Relaxed surfaces of VZrGe (I4/mmm)

Miller indices refer to the conventional cell with roughly a = 3.7 Å, c = 14.3 Å. A slab's termination, or an adsorbate's site, needn't be the most stable one. Unless it was free, the lattice is the bulk crystal's, which may come from another functional.

A (001) slab (4 Ge, 4 V and 4 Zr atoms, net moment 0.5 μB), relaxed in r2SCAN:
12
Lattice="3.7592 0 0 0 3.7592 0 0 0 27.4035" pbc="T T F"
Zr 1.88 1.88 7.742
Ge 0 0 8.197
V 1.88 0 10.07
V 0 1.88 10.073
Ge 0 0 11.926
Zr 1.88 1.88 12.622
Zr 0 0 14.782
Ge 1.88 1.88 15.477
V 1.88 0 17.333
V 0 1.88 17.331
Ge 1.88 1.88 19.206
Zr 0 0 19.662
